Relaxed structures: amorphous Co76B13Zr11

A learned potential made each cell by melting and quenching, and DFT then relaxed it at 0 K.

A cell of the glass, with its volume free (B13Co75Zr11), relaxed in r2SCAN:
99
Lattice="10.3952 0 0 0 10.3952 0 0 0 10.3952" pbc="T T T"
Co 8.218 4.894 0.022
Co 1.268 5.086 0.06
B 5.258 7.519 0.058
Co 4.299 9.261 0.351
Zr 5.471 5.106 0.758
Co 9.646 10.11 1.038
Co 3.617 2.769 1.273
Co 8.038 1.28 1.444
Co 1.442 7.316 1.378
B 4.976 0.523 1.452
Zr 6.858 8.891 1.596
Co 2.923 0.527 1.681
Co 9.542 7.915 1.691
Zr 0.366 2.028 1.806
Co 5.984 2.583 1.812
Co 10.095 5.08 1.831
Co 4.158 7.268 1.79
B 2.903 8.846 1.885
Co 8.238 3.562 1.96
Co 8.001 6.124 2.068
Zr 2.459 5.017 2.29
Co 1.102 9.456 2.632
B 4.665 5.693 2.994
Co 4.644 9.411 2.99
Co 6.492 4.627 3.127
Co 4.522 1.462 3.22
Co 6.688 0.678 3.259
Co 2.412 2.313 3.374
Zr 9.16 10.053 3.546
Co 5.745 7.181 3.578
Co 4.404 3.845 3.656
Co 2.705 7.834 3.702
Co 8.674 2.251 3.913
Co 0.555 3.807 3.893
Co 8.138 7.554 3.885
Co 8.746 4.734 4.05
Zr 0.203 6.868 3.961
Co 2.793 10.393 4.073
Co 0.679 1.15 4.474
B 7.183 5.971 4.483
Co 6.573 9.131 4.545
Co 6.335 2.577 4.605
B 2.597 3.852 4.58
Co 4.089 6.21 4.932
Co 5.121 0.326 5.232
Co 1.097 9.241 5.287
Co 3.866 2.23 5.351
B 10.021 2.733 5.399
Co 1.891 5.476 5.366
Co 6.099 4.676 5.538
B 2.212 7.459 5.638
Co 4.083 8.63 5.609
Co 7.512 0.767 5.72
Co 1.615 2.759 6.019
Co 10.207 4.66 6.026
Co 6.272 7.145 5.999
Co 8.121 3.304 6.148
Co 8.442 6.042 6.091
Zr 8.841 8.65 6.129
Co 3.823 4.26 6.28
Co 2.872 0.457 6.382
Co 9.802 0.901 6.454
Co 0.537 6.997 6.743
B 4.913 5.901 6.854
Co 6.13 9.265 6.967
Co 3.124 6.705 7.285
Co 2.157 8.864 7.337
Zr 5.652 1.751 7.441
Co 10.243 2.878 7.743
Co 3.272 2.527 7.89
Zr 1.719 4.707 8.009
Co 7.679 7.484 8.037
Co 0.033 9.408 7.978
Co 1.433 1.045 8.068
Zr 6.852 4.905 8.12
Co 8.008 10.316 8.091
Co 8.13 2.187 8.186
Co 9.501 5.365 8.224
Co 4.178 9.781 8.222
B 9.69 7.409 8.31
Co 5.205 7.22 8.43
Co 4.299 4.821 8.545
B 3.297 8.076 8.862
Co 1.247 7.259 9.038
Co 6.401 9.077 9.327
Co 9.818 0.977 9.448
Co 4.986 2.993 9.712
Co 8.927 8.739 9.73
Co 3.64 1.078 9.799
Co 1.757 2.528 9.953
Co 9.961 3.521 9.973
Co 3.318 6.489 10.057
B 7.937 0.085 10.16
Co 6.039 0.779 10.208
Co 7.275 2.844 10.157
B 3.176 4.257 10.236
Zr 1.612 9.606 10.175
Co 9.786 6.515 10.294
Co 7.221 6.956 10.25

A cell of the glass, with its volume free (B13Co77Zr11), relaxed in r2SCAN:
101
Lattice="10.4694 0 0 0 10.4694 0 0 0 10.4694" pbc="T T T"
Co 8.873 0.915 0.009
Co 7.928 8.902 0.123
Co 0.905 1.963 0.203
Co 3.068 8.15 0.21
Zr 4.135 2.26 0.441
Co 8.099 4.985 0.364
Co 1.639 5.954 0.489
B 4.604 6.851 0.462
B 7.396 6.952 0.572
Co 1.91 10.376 0.775
Co 7.327 2.553 0.89
B 10.178 5.074 0.889
Co 9.521 6.981 0.954
Co 3.87 5.057 1.142
Co 9.983 9.359 1.052
Co 5.608 8.6 1.167
B 5.515 0.157 1.402
Co 1.834 3.71 1.512
Co 9.693 3.284 1.606
Co 6 6.246 1.755
Co 1.233 7.83 1.757
Co 7.535 0.205 1.9
Co 5.94 4.021 2.122
Co 3.627 7.261 2.287
Co 7.739 8.293 2.304
Co 3.833 9.833 2.281
Co 5.398 1.728 2.543
Zr 10.289 0.864 2.617
B 2.526 5.488 2.594
Co 2.696 1.374 2.7
Co 0.442 5.367 2.76
Zr 8.391 5.481 2.903
Co 3.6 3.544 3.128
Co 7.779 2.255 3.223
Co 9.907 8.367 3.283
Co 1.788 9.47 3.325
Co 5.615 7.689 3.485
Co 1.069 2.938 3.596
B 9.554 3.327 3.59
Co 1.777 7.09 3.915
Zr 5.843 10.256 4.065
B 4.272 1.93 4.185
Co 8.417 10.219 4.319
Co 5.815 3.254 4.384
Co 7.784 7.676 4.404
Co 1.93 4.821 4.49
Co 6.531 5.595 4.547
Co 3.708 8.521 4.489
Zr 4.193 5.747 4.722
Co 9.792 1.853 5
Co 10.198 6.86 4.99
Co 8.004 3.771 5.069
Co 0.138 9.844 5.102
Co 10.094 4.559 5.246
Zr 2.435 0.733 5.305
Co 7.384 1.628 5.634
Co 3.558 3.316 5.721
Co 5.93 7.923 5.862
Co 1.881 8.3 5.957
Co 5.115 1.5 6.107
Co 1.233 3.05 6.06
Co 8.746 8.578 6.145
Co 8.084 6.058 6.212
Co 4.384 9.633 6.399
Co 9.05 0.403 6.744
Co 6.258 3.926 6.667
Co 6.74 10.021 6.715
Zr 1.751 5.572 6.949
Co 9.214 2.848 7.047
Co 3.817 7.363 6.972
Co 0.697 1.083 7.266
B 9.966 4.657 7.409
Co 4.155 4.848 7.444
Co 6.007 6.195 7.414
Co 9.951 6.81 7.358
B 7.401 7.84 7.37
Co 0.189 9.085 7.361
B 2.536 3.214 7.638
Co 4.456 2.742 8.089
Co 8.033 4.705 8.168
Co 4.84 0.516 8.309
Zr 2.603 9.532 8.329
Zr 7.106 1.912 8.409
Co 0.682 3.298 8.426
Co 8.273 9.485 8.454
B 9.793 1.629 8.651
Co 2.484 1.551 8.89
Co 1.506 7.252 8.878
Zr 5.588 8.319 9.006
Co 7.966 6.888 9.08
Co 3.628 6.327 9.172
Co 10.123 5.509 9.328
Co 9.932 8.108 9.42
Co 0.218 10.432 9.376
Co 2.736 4.076 9.533
Co 9.112 3.219 9.705
Zr 5.784 4.833 9.754
Co 6.501 0.194 10.157
B 0.707 4.025 10.29
B 1.153 8.756 10.328
Co 4.149 10.22 10.363

A cell of the glass, with its volume free (B13Co75Zr11), relaxed in r2SCAN:
99
Lattice="10.4031 0 0 0 10.4031 0 0 0 10.4031" pbc="T T T"
Co 8.188 3.606 0.225
Co 0.486 5.925 0.201
Co 7.089 10.23 0.195
B 5.687 8.782 0.505
B 6.135 3.202 0.741
Zr 2.144 2.135 0.872
Co 9.913 1.809 1.08
Co 6.403 5.074 1.133
Co 0.927 9.984 1.17
Co 5.1 1.531 1.348
Co 2.858 6.489 1.368
Co 9.997 7.924 1.363
Co 7.527 1.66 1.46
Co 8.765 5.906 1.512
Co 3.855 4.061 1.607
Co 10.392 4.077 1.661
Co 5.039 7.164 1.721
Co 7.407 7.977 1.819
Zr 3.48 9.507 1.838
B 1.943 4.752 1.889
B 1.575 7.952 1.955
Co 6.077 9.87 2.297
Co 7.999 3.696 2.58
Zr 9.036 10.142 2.594
Co 5.613 3.354 2.784
Co 0.838 6.263 2.802
Co 1.211 0.887 3.053
Co 3.53 1.532 3.057
Co 6.916 6.036 3.128
Co 9.808 2.389 3.469
Co 1.781 3.487 3.462
Co 0.809 8.9 3.474
Co 9.101 7.562 3.595
Co 2.766 7.643 3.709
Co 5.334 7.966 3.816
Zr 6.849 1.447 3.965
Zr 4.119 5.384 3.969
Zr 9.348 5.062 4.275
Co 7.388 8.874 4.251
Co 4.658 10.06 4.487
Co 6.662 4.125 4.664
B 0.485 7.18 4.695
B 1.79 1.812 4.769
Co 2.321 10.134 4.913
Co 1.72 5.623 5.084
Zr 4.213 2.23 5.215
Co 6.501 6.551 5.33
Co 10.399 0.93 5.386
Co 10.093 8.941 5.535
Co 8.712 2.846 5.612
Co 0.702 3.389 5.574
Co 7.999 0.16 5.729
Co 3.936 7.558 5.694
B 5.867 0.595 6.115
Co 5.993 8.924 6.136
Co 2.776 3.894 6.318
Co 5.19 4.46 6.438
Co 9.951 6.352 6.386
Co 1.714 7.62 6.45
Co 6.59 2.514 6.617
B 3.189 5.87 6.601
Co 7.587 4.981 6.691
Co 2.091 1.466 6.78
B 9.598 4.366 6.804
Zr 8.202 8.094 7.063
B 8.405 1.578 7.157
Co 1.212 9.796 7.247
Zr 3.965 9.793 7.357
Co 10.296 2.446 7.511
Co 9.498 0.043 7.588
Co 4.597 2.053 7.788
Co 0.979 5.029 7.757
Zr 5.369 6.682 7.767
Co 6.832 0.38 7.902
Co 8.23 3.278 8.21
Co 3.793 4.563 8.256
Co 2.123 3.004 8.504
Co 2.683 6.583 8.53
Co 0.311 7.378 8.468
B 2.097 8.447 8.471
B 3.061 1.293 8.896
Co 6.177 4.309 8.948
Co 6.295 8.793 8.894
Zr 8.756 5.629 9.024
B 8.249 9.734 9.018
Co 0.81 1.098 9.151
Co 8.817 1.35 9.492
Co 6.506 2.03 9.546
Co 10.251 9.392 9.583
Co 2.428 9.998 9.642
Co 0.036 3.478 9.698
Co 4.721 0.27 9.825
Co 4.288 2.968 9.932
Co 4.073 8.091 9.882
Co 8.437 8.024 10.067
Co 2.258 4.626 10.162
Co 4.44 5.607 10.224
Co 6.48 6.867 10.162
Co 1.658 7.942 10.391

A cell of the glass, with its volume free (B13Co77Zr11), relaxed in r2SCAN:
101
Lattice="10.4401 0 0 0 10.4401 0 0 0 10.4401" pbc="T T T"
Zr 4.336 10.286 0.24
Co 6.595 1.317 0.313
Co 9.792 1.517 0.547
Zr 10.422 9.446 0.659
Co 0.364 5.26 0.821
B 7.371 6.681 0.779
Co 2.316 3.762 0.901
Co 8.427 3.243 0.98
Co 2.796 6.122 0.968
Co 9.302 7.088 1.172
Co 2.592 8.588 1.313
Zr 7.064 9.031 1.294
Co 4.627 4.456 1.415
Co 5.134 7.004 1.383
Co 6.837 4.965 1.726
Zr 1.863 1.2 1.83
Co 4.339 2.135 1.967
Co 0.229 3.202 2.048
Co 8.142 0.778 2.055
Co 6.568 2.684 2.3
Co 1.02 6.986 2.335
Co 9.113 5.04 2.447
Co 5.749 0.352 2.697
Co 7.431 7.048 2.846
Co 9.389 8.866 2.804
Co 3.516 10.147 2.984
Co 3.219 5.423 3.105
Co 10.14 0.657 3.233
Co 3.693 7.829 3.209
Co 1.28 9.143 3.287
Co 8.722 2.641 3.373
Co 2.615 3.107 3.583
Co 5.416 5.974 3.648
B 5.814 8.05 3.585
Co 0.985 4.778 3.673
Co 5.137 3.72 3.823
B 0.546 2.513 3.965
Co 7.415 4.715 4.102
Co 4.256 1.553 4.313
Zr 9.629 6.84 4.386
Co 6.688 1.645 4.47
Zr 7.696 9.572 4.545
Co 1.767 0.892 4.586
Co 1.958 6.821 4.558
Co 5.049 9.613 4.748
Co 9.6 4.073 4.904
Co 2.607 9.031 5.2
Co 10.383 9.439 5.201
Co 6.922 7.048 5.251
Co 4.551 7.345 5.385
B 3.513 0.295 5.734
B 5.131 2.886 5.738
Zr 9.476 1.506 5.826
Co 1.176 3.118 5.876
Zr 3.37 4.779 5.899
Co 7.283 3.101 6.093
Co 5.927 5.029 6.082
Co 0.751 5.42 6.179
Co 3.175 2.197 6.328
Co 8.389 5.403 6.289
B 7.218 0.828 6.408
B 2.791 7.173 6.383
Co 5.319 0.966 6.532
Co 0.911 7.798 6.608
Co 8.868 7.971 6.685
Co 6.471 8.767 6.87
Zr 1.381 0.177 7.208
Co 9.518 3.602 7.404
Co 8.405 10.068 7.449
Zr 3.93 9.114 7.574
Co 5.029 3.196 7.743
Co 4.619 6.685 7.678
B 0.725 2.559 7.811
Co 7.061 6.702 7.769
Co 2.286 6.254 8.139
Co 7.448 1.918 8.231
Co 7.36 4.366 8.178
B 5.474 5.022 8.155
Co 2.377 3.56 8.331
Co 3.657 1.134 8.361
Zr 10.043 6.103 8.428
B 1.589 8.156 8.427
Co 10.141 8.978 8.527
Co 6.174 10.356 8.637
Co 9.806 1.346 8.69
B 5.493 1.743 9.026
B 8.675 3.174 9.304
Co 5.921 8.232 9.344
Co 3.88 4.987 9.5
Co 1.653 1.578 9.637
Co 8.288 7.84 9.578
Co 2.117 9.665 9.589
Co 0.188 3.512 9.715
B 1.711 5.094 9.7
Co 8.292 10.383 9.769
Co 6.077 5.968 9.856
Co 3.701 7.56 9.852
Co 3.967 2.621 10.147
Co 6.251 3.529 10.09
Co 8.388 5.175 10.236
Co 1.181 7.305 10.192
